Relaxed structures from a DFT study of Zr on Si's site at the stacking fault (4,1) on (0001) in SiC (P63mc); 4H polytype

They can include metastable forms, forms that only their symmetry keeps from distorting, and reference structures, such as a clean host or a free molecule. Many lattices were held, and may come from another functional. Learned potentials proposed many of the starting structures, and made any amorphous part.

A periodic cell with the fault and a point defect at one site (108 C, 107 Si and 1 Zr atoms), relaxed in r2SCAN:
216
Lattice="9.2277 -5.3276 0 0 10.6552 0 0 0 22.6585" pbc="T T T"
Si 4.613 -2.664 0.005
Si 7.689 -2.664 0.003
Si 0 0 0.004
Si 3.075 0 0.004
Si 6.152 0 0.005
Si 1.538 2.663 0.004
Si 4.614 2.663 0.004
Si 7.69 2.663 0.005
Si -0.001 5.327 0.005
Si 3.076 5.327 0.005
Si 6.151 5.327 0.005
Si 1.538 7.991 0.004
C 4.614 -2.664 1.895
C 7.689 -2.664 1.895
C 0 0 1.895
C 3.076 0 1.895
C 6.152 -0.001 1.895
C 1.538 2.663 1.895
C 4.614 2.663 1.895
C 7.689 2.663 1.895
C 0 5.327 1.895
C 3.075 5.327 1.895
C 6.151 5.327 1.895
C 1.538 7.991 1.895
Si 1.538 -0.888 2.516
Si 4.614 -0.888 2.517
Si 7.69 -0.888 2.516
Si 0 1.775 2.516
Si 3.076 1.775 2.516
Si 6.152 1.775 2.516
Si 1.538 4.439 2.517
Si 4.613 4.44 2.516
Si 7.689 4.439 2.517
Si -0.001 7.103 2.516
Si 3.076 7.103 2.516
Si 6.151 7.103 2.516
C 1.538 -0.888 4.401
C 4.615 -0.889 4.402
C 7.691 -0.888 4.4
C 0 1.776 4.401
C 3.076 1.776 4.401
C 6.152 1.774 4.4
C 9.226 1.776 4.4
C 1.538 4.441 4.402
C 4.613 4.44 4.4
C 7.688 4.439 4.402
C 3.077 7.104 4.4
C 6.152 7.102 4.4
Si 7.689 -4.44 5.03
Si 3.076 -1.776 5.03
Si 6.155 -1.778 5.028
Si 1.538 0.888 5.031
Si 4.614 0.888 5.03
Si 7.69 0.888 5.032
Si 6.148 3.55 5.028
Si 0 3.552 5.03
Si 3.076 3.552 5.03
Si 1.538 6.219 5.028
Si 4.614 6.215 5.032
Si 0 8.879 5.03
C 3.078 -1.775 6.921
C 6.16 -1.781 6.916
C 1.538 0.888 6.923
C 4.614 0.886 6.921
C 7.69 0.888 6.925
C 6.144 3.547 6.916
C 0.002 3.552 6.921
C 3.075 3.552 6.921
C 9.226 3.552 6.921
C 1.538 6.224 6.916
C 4.614 6.215 6.925
C 7.69 6.214 6.921
Si 6.155 -3.554 7.547
Si 1.538 -0.888 7.545
Si 4.625 -0.894 7.532
Si 7.693 -0.889 7.547
Si 0 1.776 7.545
Si 3.076 1.776 7.545
Si 6.15 1.774 7.547
Si 4.611 4.438 7.547
Si 7.679 4.433 7.532
Si 1.538 4.452 7.532
Si 0 7.106 7.547
Si 3.077 7.106 7.547
C 1.539 -0.887 9.435
C 4.637 -0.901 9.406
C 7.697 -0.89 9.436
C 0.002 1.775 9.435
C 3.075 1.775 9.435
C 6.147 1.771 9.436
C 9.226 1.782 9.436
C 4.608 4.438 9.436
C 7.667 4.426 9.405
C 1.538 4.466 9.406
C 3.078 7.11 9.436
C 6.157 7.098 9.436
Si 3.108 -0.019 10.03
Si 1.538 2.7 10.03
Si 9.196 5.309 10.03
Si 4.623 -2.668 10.06
Si 7.693 -2.666 10.064
Si 6.16 -0.006 10.061
Si 4.612 2.662 10.064
Si 7.682 2.66 10.06
Si 0.001 5.337 10.06
Si 3.075 5.337 10.061
Si 6.145 5.322 10.06
Si 1.538 7.994 10.064
C 3.253 -0.103 11.879
C 1.539 2.868 11.879
C 9.051 5.225 11.879
C 7.696 -2.668 11.955
C 6.185 -0.01 11.953
C 9.221 0.033 11.953
C 7.666 2.64 11.953
C 4.608 2.66 11.956
C 6.12 5.317 11.953
C 3.084 5.36 11.953
C 1.539 7.998 11.955
C 4.639 7.968 11.953
Si 6.16 -1.78 12.583
Si 9.216 -1.732 12.575
Zr 1.538 0.887 12.588
Si 4.659 0.876 12.575
Si 7.69 0.887 12.582
Si 6.145 3.547 12.583
Si 9.196 3.518 12.575
Si 3.089 3.596 12.575
Si 1.538 6.224 12.583
Si 4.614 6.215 12.582
Si 7.646 6.204 12.575
Si 3.109 8.846 12.575
C 7.691 -4.44 14.473
C 3.077 -1.776 14.473
C 6.153 -1.776 14.473
C 4.614 0.887 14.473
C 7.69 0.888 14.473
C 0.001 3.551 14.473
C 3.076 3.551 14.473
C 6.152 3.551 14.474
C 1.539 6.216 14.474
C 4.614 6.215 14.473
C 0.001 8.88 14.473
C 1.538 0.887 14.701
Si 4.615 -0.888 15.108
Si 7.689 -0.886 15.107
Si 6.154 1.776 15.107
Si 1.539 4.439 15.108
Si 4.616 4.441 15.107
Si 7.69 4.439 15.108
Si 0 7.101 15.107
Si 3.078 7.101 15.107
Si 6.15 7.103 15.107
Si 9.212 -3.542 15.152
Si 3.093 1.785 15.153
Si 1.539 9.748 15.153
C 6.15 -3.552 17
C 9.21 -3.542 17.035
C 4.613 -0.887 17.002
C 7.689 -0.887 17
C 3.094 1.786 17.035
C 6.154 1.776 17
C 1.538 4.437 17.002
C 4.616 4.441 17
C 7.692 4.44 17.002
C 0 7.101 17
C 3.077 7.101 17
C 1.539 9.746 17.035
Si 6.152 -1.776 17.63
Si 9.224 -1.769 17.642
Si 1.538 0.888 17.63
Si 4.622 0.888 17.643
Si 7.69 0.888 17.63
Si 9.224 3.544 17.642
Si 3.08 3.558 17.643
Si 6.153 3.552 17.63
Si 1.538 6.214 17.63
Si 4.614 6.215 17.63
Si 7.682 6.215 17.642
Si 3.08 8.872 17.643
C 3.08 -1.778 19.53
C 6.153 -1.777 19.523
C 1.538 0.887 19.525
C 4.618 0.885 19.531
C 7.69 0.887 19.522
C 9.224 3.549 19.53
C 0 3.556 19.53
C 3.076 3.556 19.53
C 6.151 3.55 19.523
C 1.538 6.217 19.523
C 4.614 6.215 19.522
C 7.686 6.213 19.53
Si 1.538 -0.889 20.147
Si 7.689 -0.887 20.149
Si 0 1.776 20.147
Si 3.076 1.775 20.147
Si 6.153 1.775 20.149
Si 4.614 4.44 20.149
Si -0.001 7.102 20.149
Si 3.077 7.102 20.149
Si 6.151 7.103 20.149
Si 4.617 -0.89 20.151
Si 1.538 4.442 20.151
Si 7.687 4.438 20.151
C 6.151 -3.552 22.033
C 1.538 -0.889 22.032
C 4.614 -0.889 22.035
C 7.689 -0.888 22.033
C -0.001 1.776 22.032
C 3.076 1.776 22.033
C 6.152 1.776 22.033
C 1.538 4.44 22.035
C 4.614 4.44 22.033
C 7.689 4.439 22.035
C 0 7.102 22.033
C 3.076 7.102 22.033

A periodic cell with the fault and a point defect at one site (108 C, 107 Si and 1 Zr atoms), relaxed in r2SCAN:
216
Lattice="9.2277 -5.3276 0 0 10.6552 0 0 0 22.6585" pbc="T T T"
Si 4.614 -2.664 0
Si 7.689 -2.664 0
Si -0.001 0 0
Si 3.075 0 0
Si 1.537 2.663 0
Si 4.613 2.663 -0.001
Si 7.689 2.664 0
Si -0.001 5.328 0
Si 6.151 5.327 0
Si 1.537 7.991 0
C 4.614 -2.664 1.89
C 7.689 -2.664 1.891
C -0.001 0 1.892
C 3.075 0 1.891
C 6.151 0 1.885
C 1.537 2.664 1.891
C 4.613 2.663 1.89
C 7.689 2.663 1.891
C -0.001 5.328 1.89
C 3.075 5.327 1.885
C 6.151 5.327 1.891
C 1.537 7.991 1.891
Si 6.151 -3.552 2.514
Si 1.538 -0.888 2.514
Si 4.615 -0.888 2.51
Si 7.687 -0.887 2.51
Si -0.001 1.776 2.514
Si 3.075 1.776 2.514
Si 6.15 1.773 2.51
Si 1.539 4.441 2.51
Si 4.611 4.44 2.51
Si 7.689 4.439 2.514
Si -0.001 7.103 2.514
Si 3.076 7.101 2.51
C 6.151 -3.552 4.4
C 1.54 -0.889 4.4
C 4.618 -0.888 4.393
C 7.686 -0.884 4.393
C -0.001 1.778 4.4
C 3.075 1.776 4.4
C 6.149 1.771 4.393
C 1.54 4.443 4.393
C 4.608 4.44 4.393
C 7.687 4.438 4.4
C -0.001 7.103 4.4
C 3.077 7.099 4.393
Si 7.688 -4.44 5.029
Si 3.086 -1.782 5.015
Si 6.154 -1.776 5.029
Si 1.538 0.888 5.029
Si 4.612 0.885 5.029
Si 7.687 0.89 5.029
Si 6.141 3.545 5.015
Si -0.001 3.564 5.015
Si 3.073 3.552 5.029
Si 1.539 6.217 5.029
Si 4.614 6.213 5.029
Si -0.001 8.878 5.029
C 7.69 -4.44 6.924
C 3.099 -1.79 6.894
C 6.158 -1.777 6.923
C 1.536 0.887 6.924
C 4.609 0.882 6.923
C 7.686 0.894 6.923
C 6.127 3.538 6.894
C -0.001 3.579 6.894
C 3.068 3.551 6.923
C 1.54 6.222 6.923
C 4.618 6.21 6.923
C -0.001 8.881 6.924
Si 6.153 -3.553 7.55
Si 1.57 -0.907 7.516
Si 4.622 -0.894 7.547
Si 7.69 -0.878 7.547
Si -0.001 1.813 7.517
Si 3.073 1.774 7.55
Si 6.142 1.771 7.547
Si 1.536 4.449 7.547
Si 4.605 4.434 7.547
Si 7.657 4.421 7.516
Si -0.001 7.106 7.55
Si 3.084 7.099 7.547
C 6.158 -3.555 9.44
C 1.716 -0.991 9.365
C 4.646 -0.898 9.439
C 7.681 -0.855 9.439
C 3.07 1.772 9.44
C 6.127 1.752 9.439
C 0 1.981 9.365
C 7.511 4.337 9.365
C 4.581 4.43 9.439
C 1.545 4.473 9.439
C 0 7.11 9.44
C 3.101 7.08 9.439
Si 4.621 -2.668 10.068
Si 7.677 -2.619 10.061
Zr 0 0 10.071
Si 3.12 -0.011 10.061
Si 6.151 0 10.069
Si 7.657 2.631 10.061
Si 1.55 2.708 10.061
Si 4.606 2.659 10.068
Si 0 5.336 10.068
Si 3.075 5.327 10.069
Si 6.107 5.316 10.061
Si 1.57 7.958 10.061
C 4.614 -2.664 11.959
C 7.689 -2.664 11.959
C 3.076 0 11.959
C 6.152 0 11.961
C 1.538 2.664 11.959
C 4.614 2.664 11.959
C 7.69 2.664 11.959
C 0 5.328 11.959
C 3.076 5.328 11.961
C 6.152 5.328 11.959
C 1.538 7.991 11.959
C 0 0 12.185
Si 7.674 -4.431 12.634
Si 3.076 -1.776 12.587
Si 6.15 -1.775 12.588
Si 1.554 0.897 12.634
Si 4.616 0.889 12.588
Si 7.69 0.886 12.588
Si 0 3.552 12.587
Si 3.078 3.553 12.589
Si 6.152 3.552 12.587
Si 1.538 6.213 12.588
Si 4.612 6.217 12.588
Si 0 8.861 12.634
C 7.672 -4.429 14.512
C 3.075 -1.775 14.476
C 6.149 -1.776 14.477
C 1.556 0.898 14.512
C 4.616 0.89 14.477
C 7.691 0.885 14.477
C 0 3.551 14.476
C 3.079 3.552 14.478
C 6.153 3.552 14.476
C 1.537 6.213 14.477
C 4.612 6.217 14.477
C 0 8.858 14.512
Si 6.141 -3.546 15.124
Si 1.54 -0.889 15.118
Si 4.613 -0.886 15.107
Si 7.688 -0.89 15.107
Si 0 1.778 15.118
Si 3.087 1.782 15.124
Si 6.154 1.776 15.107
Si 1.539 4.438 15.107
Si 4.615 4.442 15.107
Si 7.688 4.438 15.118
Si 0 7.091 15.124
Si 3.074 7.103 15.107
C 6.146 -3.548 17.011
C 1.539 -0.889 17.007
C 4.613 -0.887 17
C 7.689 -0.889 17
C 0 1.777 17.007
C 3.082 1.779 17.011
C 6.153 1.776 17
C 1.539 4.438 17
C 4.615 4.441 17
C 7.689 4.439 17.007
C 0 7.096 17.011
C 3.074 7.103 17
Si 7.688 -4.439 17.632
Si 3.076 -1.776 17.631
Si 6.15 -1.774 17.632
Si 1.54 0.889 17.632
Si 4.617 0.888 17.632
Si 7.689 0.885 17.632
Si 0 3.552 17.63
Si 3.078 3.554 17.632
Si 6.151 3.551 17.63
Si 1.539 6.213 17.632
Si 4.611 6.216 17.632
Si 0 8.877 17.632
C 7.689 -4.44 19.523
C 3.076 -1.777 19.521
C 6.151 -1.775 19.523
C 1.538 0.888 19.523
C 4.615 0.887 19.523
C 7.689 0.887 19.523
C 0 3.552 19.521
C 3.076 3.553 19.523
C 6.151 3.551 19.521
C 1.539 6.215 19.523
C 4.613 6.215 19.523
C 0 8.879 19.523
Si 6.151 -3.552 20.144
Si 1.538 -0.888 20.144
Si 4.613 -0.888 20.145
Si 7.69 -0.888 20.145
Si 0 1.776 20.144
Si 3.076 1.776 20.144
Si 6.152 1.776 20.145
Si 1.538 4.439 20.145
Si 4.614 4.439 20.145
Si 7.689 4.439 20.145
Si 0 7.103 20.144
Si 3.076 7.103 20.145
C 6.151 -3.552 22.029
C 1.537 -0.888 22.029
C 4.613 -0.888 22.029
C 7.69 -0.889 22.029
C -0.001 1.776 22.029
C 3.075 1.776 22.029
C 6.151 1.776 22.029
C 1.537 4.439 22.029
C 4.614 4.439 22.029
C 7.689 4.439 22.029
C -0.001 7.103 22.029
C 3.075 7.104 22.029
Si 6.151 0 22.656
Si 3.075 5.327 22.656

A periodic cell with the fault and a point defect at one site (108 C, 107 Si and 1 Zr atoms), relaxed in r2SCAN:
216
Lattice="9.2277 -5.3276 0 0 10.6552 0 0 0 22.6585" pbc="T T T"
Si 7.688 -2.663 0.009
Si 0 -0.001 0.008
Si 3.076 -0.001 0.008
Si 6.153 -0.001 0.008
Si 9.226 0.001 0.009
Si 1.538 2.663 0.008
Si 4.615 2.663 0.008
Si 7.692 2.665 0.009
Si 3.076 5.327 0.008
Si 6.155 5.328 0.009
Si 1.538 7.988 0.009
Si 4.614 7.988 0.009
C 7.689 -2.664 1.9
C 0.001 -0.001 1.898
C 3.076 -0.001 1.899
C 6.152 -0.001 1.898
C 1.538 2.663 1.899
C 4.615 2.663 1.899
C 7.691 2.664 1.9
C -0.001 5.327 1.9
C 3.076 5.327 1.898
C 6.154 5.327 1.9
C 1.539 7.989 1.9
C 4.614 7.989 1.9
Si 6.152 -3.552 2.522
Si 1.538 -0.889 2.521
Si 4.615 -0.889 2.521
Si 7.69 -0.888 2.522
Si 0 1.775 2.521
Si 3.076 1.775 2.521
Si 6.153 1.775 2.52
Si 1.538 4.439 2.52
Si 4.615 4.439 2.52
Si 7.691 4.44 2.522
Si 0.001 7.103 2.522
Si 3.076 7.102 2.522
C 6.153 -3.553 4.406
C 1.538 -0.889 4.405
C 4.615 -0.889 4.405
C 7.69 -0.889 4.406
C 0.001 1.775 4.405
C 3.077 1.775 4.405
C 6.153 1.775 4.405
C 1.539 4.439 4.405
C 4.614 4.439 4.405
C 7.691 4.439 4.406
C 0.001 7.103 4.407
C 3.077 7.102 4.406
Si 7.69 -4.44 5.036
Si 3.077 -1.776 5.033
Si 6.153 -1.777 5.036
Si 1.539 0.887 5.035
Si 4.615 0.887 5.035
Si 7.691 0.887 5.036
Si 0.002 3.551 5.033
Si 3.077 3.551 5.035
Si 6.152 3.55 5.033
Si 1.539 6.215 5.036
Si 4.615 6.215 5.036
Si 0.001 8.878 5.036
C 7.69 -4.441 6.927
C 3.077 -1.775 6.923
C 6.153 -1.777 6.927
C 1.539 0.887 6.926
C 4.615 0.887 6.926
C 7.691 0.887 6.927
C 0.003 3.55 6.923
C 6.151 3.55 6.923
C 3.077 3.551 6.926
C 1.539 6.216 6.927
C 4.615 6.215 6.927
C 0 8.878 6.927
Si 1.539 -0.889 7.548
Si 4.615 -0.889 7.548
Si 7.694 -0.891 7.546
Si 0.001 1.775 7.548
Si 3.077 1.775 7.549
Si 6.152 1.775 7.548
Si 1.539 4.439 7.548
Si 4.615 4.439 7.548
Si 7.687 4.437 7.546
Si 3.077 7.107 7.546
Si 6.153 -3.553 7.551
Si 0.001 7.103 7.551
C 6.153 -3.553 9.439
C 1.538 -0.888 9.433
C 4.616 -0.888 9.433
C 7.699 -0.893 9.428
C 0.001 1.773 9.433
C 3.077 1.775 9.436
C 6.152 1.774 9.433
C 1.54 4.439 9.433
C 4.613 4.439 9.433
C 7.683 4.434 9.428
C 0.001 7.103 9.439
C 3.077 7.112 9.428
Si 6.163 -0.007 10.047
Si 3.077 5.339 10.047
Si 9.218 5.321 10.047
Si 4.615 -2.661 10.062
Si 7.694 -2.667 10.061
Si 3.077 -0.001 10.06
Si 1.539 2.663 10.06
Si 4.615 2.663 10.06
Si 7.688 2.661 10.062
Si 0.004 5.325 10.061
Si 6.149 5.325 10.062
Si 1.539 7.994 10.062
C 6.176 -0.014 11.92
C 9.205 5.314 11.92
C 3.077 5.353 11.92
C 4.616 -2.657 11.951
C 7.696 -2.669 11.951
C 3.077 0.001 11.951
C 1.54 2.662 11.951
C 4.613 2.662 11.951
C 7.685 2.658 11.951
C 0.008 5.325 11.951
C 6.146 5.325 11.951
C 1.537 7.998 11.951
Si 1.507 0.869 12.545
Si 4.647 0.869 12.545
Si 3.077 3.588 12.545
Si 3.077 -1.773 12.58
Si 6.162 -1.781 12.574
Si 7.699 0.881 12.574
Si 0.004 3.549 12.58
Si 6.149 3.549 12.58
Si 9.219 3.547 12.574
Si 1.54 6.225 12.574
Si 4.614 6.225 12.574
Si 7.682 6.209 12.574
C 1.36 0.784 14.394
C 4.793 0.785 14.394
C 3.076 3.757 14.394
C 3.077 -1.767 14.472
C 6.179 -1.801 14.466
C 7.724 0.876 14.466
C 0.008 3.547 14.471
C 6.144 3.547 14.472
C 9.202 3.527 14.466
C 1.531 6.25 14.466
C 4.622 6.25 14.466
C 7.656 6.204 14.466
Si 6.152 -3.552 15.1
Si 9.183 -3.569 15.093
Si 4.651 -0.919 15.093
Si 7.699 -0.894 15.1
Zr 3.076 1.775 15.107
Si 6.198 1.759 15.094
Si 7.682 4.434 15.1
Si 1.53 4.486 15.093
Si 4.623 4.486 15.094
Si 0.001 7.103 15.1
Si 3.077 7.113 15.1
Si 1.502 9.736 15.094
C 6.152 -3.552 16.996
C 4.618 -0.888 16.996
C 7.691 -0.889 16.996
C -0.001 1.772 16.996
C 6.153 1.772 16.996
C 1.541 4.442 16.996
C 4.612 4.442 16.997
C 7.689 4.438 16.996
C 0 7.103 16.996
C 3.076 7.105 16.996
C 1.535 9.768 16.997
C 3.076 1.775 17.211
Si 3.076 -1.775 17.626
Si 6.155 -1.779 17.629
Si 7.694 0.886 17.629
Si 9.225 3.549 17.629
Si 0.001 3.551 17.626
Si 6.151 3.551 17.626
Si 1.538 6.219 17.629
Si 4.615 6.219 17.629
Si 7.687 6.214 17.629
Si 1.519 0.876 17.675
Si 4.634 0.876 17.675
Si 3.076 3.574 17.675
C 3.076 -1.773 19.523
C 6.154 -1.778 19.523
C 7.693 0.886 19.523
C 0.003 3.549 19.523
C 6.149 3.55 19.523
C 9.226 3.549 19.523
C 1.538 6.218 19.523
C 4.615 6.218 19.523
C 7.687 6.214 19.523
C 1.521 0.877 19.557
C 4.632 0.877 19.557
C 3.076 3.571 19.557
Si 6.152 -3.552 20.148
Si 7.692 -0.89 20.147
Si 3.076 1.775 20.148
Si 7.688 4.438 20.147
Si 0 7.103 20.148
Si 3.076 7.105 20.147
Si 9.22 -3.553 20.159
Si 4.618 -0.895 20.159
Si 6.16 1.775 20.159
Si 1.535 4.446 20.159
Si 4.618 4.446 20.159
Si 1.534 9.76 20.159
C 6.152 -3.552 22.034
C 9.224 -3.55 22.041
C 4.614 -0.893 22.041
C 7.69 -0.888 22.034
C 3.076 1.775 22.037
C 6.156 1.777 22.041
C 1.535 4.441 22.041
C 4.618 4.441 22.041
C 7.691 4.439 22.034
C 0 7.103 22.034
C 3.076 7.102 22.034
C 1.538 9.762 22.041

A periodic cell with the fault and a point defect at one site (108 C, 107 Si and 1 Zr atoms), relaxed in r2SCAN:
216
Lattice="9.2277 -5.3276 0 0 10.6552 0 0 0 22.6585" pbc="T T T"
Si 3.076 0.002 0.001
Si 1.54 2.663 0.001
Si 4.612 2.663 0.001
C 7.687 -2.661 1.883
C 0 0 1.887
C 3.076 0.002 1.898
C 6.152 0 1.887
C 9.224 0.001 1.883
C 1.54 2.663 1.898
C 4.612 2.663 1.898
C 7.693 2.666 1.883
C 3.076 5.327 1.887
C 6.156 5.329 1.883
C 1.539 7.987 1.883
C 4.613 7.987 1.883
Si 6.152 -3.552 2.509
Si 9.221 -3.55 2.505
Si 4.616 -0.896 2.505
Si 7.688 -0.887 2.512
Si 3.076 1.776 2.535
Si 6.159 1.778 2.505
Si 1.532 4.445 2.505
Si 4.62 4.445 2.505
Si 7.692 4.44 2.512
Si 0 7.103 2.509
Si 3.076 7.102 2.511
Si 1.537 9.759 2.505
C 6.152 -3.552 4.394
C 9.211 -3.547 4.383
C 4.618 -0.905 4.383
C 7.689 -0.888 4.4
C 6.168 1.781 4.383
C 7.691 4.44 4.4
C 1.526 4.451 4.383
C 4.627 4.451 4.383
C 0 7.103 4.393
C 3.076 7.103 4.4
C 1.535 9.75 4.383
C 3.076 1.776 4.458
Si 3.076 -1.776 5.026
Si 6.157 -1.783 5.033
Si 1.489 0.859 5.008
Si 4.663 0.859 5.008
Si 7.699 0.887 5.033
Si 9.223 3.544 5.032
Si 0 3.552 5.026
Si 3.076 3.609 5.008
Si 6.152 3.552 5.026
Si 1.534 6.224 5.032
Si 4.618 6.224 5.032
Si 7.681 6.215 5.032
C 1.336 0.771 6.849
C 4.817 0.771 6.849
C 3.076 3.786 6.849
C 3.076 -1.767 6.923
C 6.179 -1.805 6.928
C 7.728 0.879 6.928
C 0.008 3.547 6.923
C 6.145 3.547 6.923
C 9.201 3.523 6.928
C 7.652 6.207 6.928
C 1.527 6.253 6.928
C 4.626 6.253 6.928
Si 9.177 -3.563 7.549
Si 4.649 -0.926 7.549
Zr 3.076 1.776 7.482
Si 6.203 1.764 7.549
Si 1.523 4.49 7.549
Si 4.629 4.489 7.549
Si 1.503 9.729 7.549
Si 6.152 -3.552 7.561
Si 7.697 -0.892 7.552
Si 7.683 4.436 7.552
Si 0 7.104 7.561
Si 3.076 7.112 7.552
C 6.152 -3.552 9.45
C 9.226 -3.551 9.443
C 4.615 -0.89 9.443
C 7.691 -0.888 9.443
C 6.154 1.776 9.443
C 1.537 4.442 9.443
C 4.616 4.442 9.443
C 7.689 4.439 9.443
C 0 7.104 9.45
C 3.076 7.105 9.443
C 1.537 9.765 9.443
C 3.076 1.776 9.619
Si 7.688 -2.662 10.075
Si -0.001 0 10.07
Si 3.076 -0.012 10.104
Si 6.153 0 10.07
Si 9.226 0.001 10.075
Si 1.528 2.67 10.104
Si 4.624 2.67 10.104
Si 7.691 2.665 10.075
Si 3.076 5.329 10.07
Si 6.154 5.329 10.075
Si 1.538 7.99 10.075
Si 4.614 7.99 10.075
C 7.688 -2.662 11.964
C 0.001 0.001 11.96
C 3.076 -0.017 11.987
C 6.151 0.001 11.96
C 9.225 0.001 11.964
C 1.523 2.673 11.987
C 4.629 2.673 11.987
C 7.691 2.666 11.964
C 3.076 5.327 11.96
C 6.154 5.328 11.963
C 1.539 7.989 11.964
C 4.613 7.989 11.963
Si 7.691 -4.438 12.587
Si 6.15 -1.775 12.587
Si 9.22 -1.771 12.6
Si 1.537 0.888 12.594
Si 4.615 0.888 12.594
Si 7.688 0.89 12.587
Si 3.076 3.553 12.594
Si 6.16 3.556 12.6
Si 1.538 6.214 12.587
Si 4.615 6.214 12.587
Si 0.002 8.88 12.587
Si 3.076 8.87 12.6
C 7.691 -4.439 14.475
C 6.15 -1.775 14.475
C 9.223 -1.773 14.484
C 1.537 0.888 14.479
C 4.614 0.888 14.479
C 7.689 0.889 14.475
C 3.076 3.553 14.479
C 6.157 3.555 14.484
C 1.538 6.215 14.475
C 4.614 6.214 14.475
C 0.001 8.88 14.475
C 3.076 8.874 14.484
Si 6.152 -3.552 15.104
Si 9.227 -3.55 15.108
Si 1.538 -0.889 15.108
Si 4.613 -0.889 15.108
Si 7.686 -0.886 15.109
Si 3.076 1.776 15.107
Si 6.152 1.777 15.107
Si 1.537 4.44 15.108
Si 4.615 4.44 15.107
Si 7.693 4.442 15.109
Si 0 7.104 15.104
Si 3.076 7.1 15.109
C 6.152 -3.552 16.996
C 1.538 -0.888 16.998
C 4.613 -0.888 16.998
C 7.688 -0.887 16.999
C 0 1.776 16.998
C 3.076 1.776 16.998
C 6.151 1.776 16.998
C 1.538 4.44 16.999
C 4.614 4.439 16.998
C 7.691 4.441 16.999
C 0 7.104 16.996
C 3.076 7.102 16.999
Si 7.69 -4.439 17.626
Si 3.076 -1.777 17.626
Si 6.151 -1.776 17.626
Si 1.538 0.888 17.626
Si 4.613 0.888 17.626
Si 7.689 0.889 17.626
Si -0.001 3.552 17.626
Si 3.076 3.552 17.627
Si 6.152 3.552 17.626
Si 1.537 6.215 17.626
Si 4.614 6.215 17.626
Si 0.001 8.879 17.626
C 7.69 -4.439 19.517
C 3.076 -1.776 19.517
C 6.151 -1.776 19.517
C 1.538 0.888 19.518
C 4.613 0.888 19.518
C 7.689 0.888 19.517
C 0 3.552 19.517
C 3.076 3.551 19.518
C 6.152 3.552 19.517
C 1.537 6.215 19.517
C 4.614 6.215 19.517
C 0.001 8.879 19.517
Si 6.152 -3.552 20.138
Si 1.538 -0.888 20.141
Si 4.613 -0.888 20.141
Si 7.689 -0.888 20.138
Si 0 1.776 20.141
Si 3.076 1.776 20.142
Si 6.151 1.776 20.141
Si 1.538 4.439 20.141
Si 4.614 4.439 20.141
Si 7.69 4.44 20.138
Si 0 7.103 20.139
Si 3.076 7.103 20.138
C 6.152 -3.552 22.022
C 1.539 -0.888 22.027
C 4.613 -0.888 22.027
C 7.689 -0.888 22.022
C 0.001 1.776 22.027
C 3.076 1.776 22.028
C 6.151 1.776 22.027
C 1.538 4.438 22.027
C 4.614 4.439 22.027
C 7.691 4.44 22.022
C 0 7.103 22.022
C 3.076 7.102 22.022
Si 7.688 -2.663 22.652
Si 0 0 22.654
Si 6.152 0 22.654
Si 9.226 0 22.652
Si 7.691 2.665 22.652
Si 3.076 5.328 22.654
Si 6.154 5.328 22.652
Si 1.539 7.989 22.652
Si 4.613 7.989 22.652
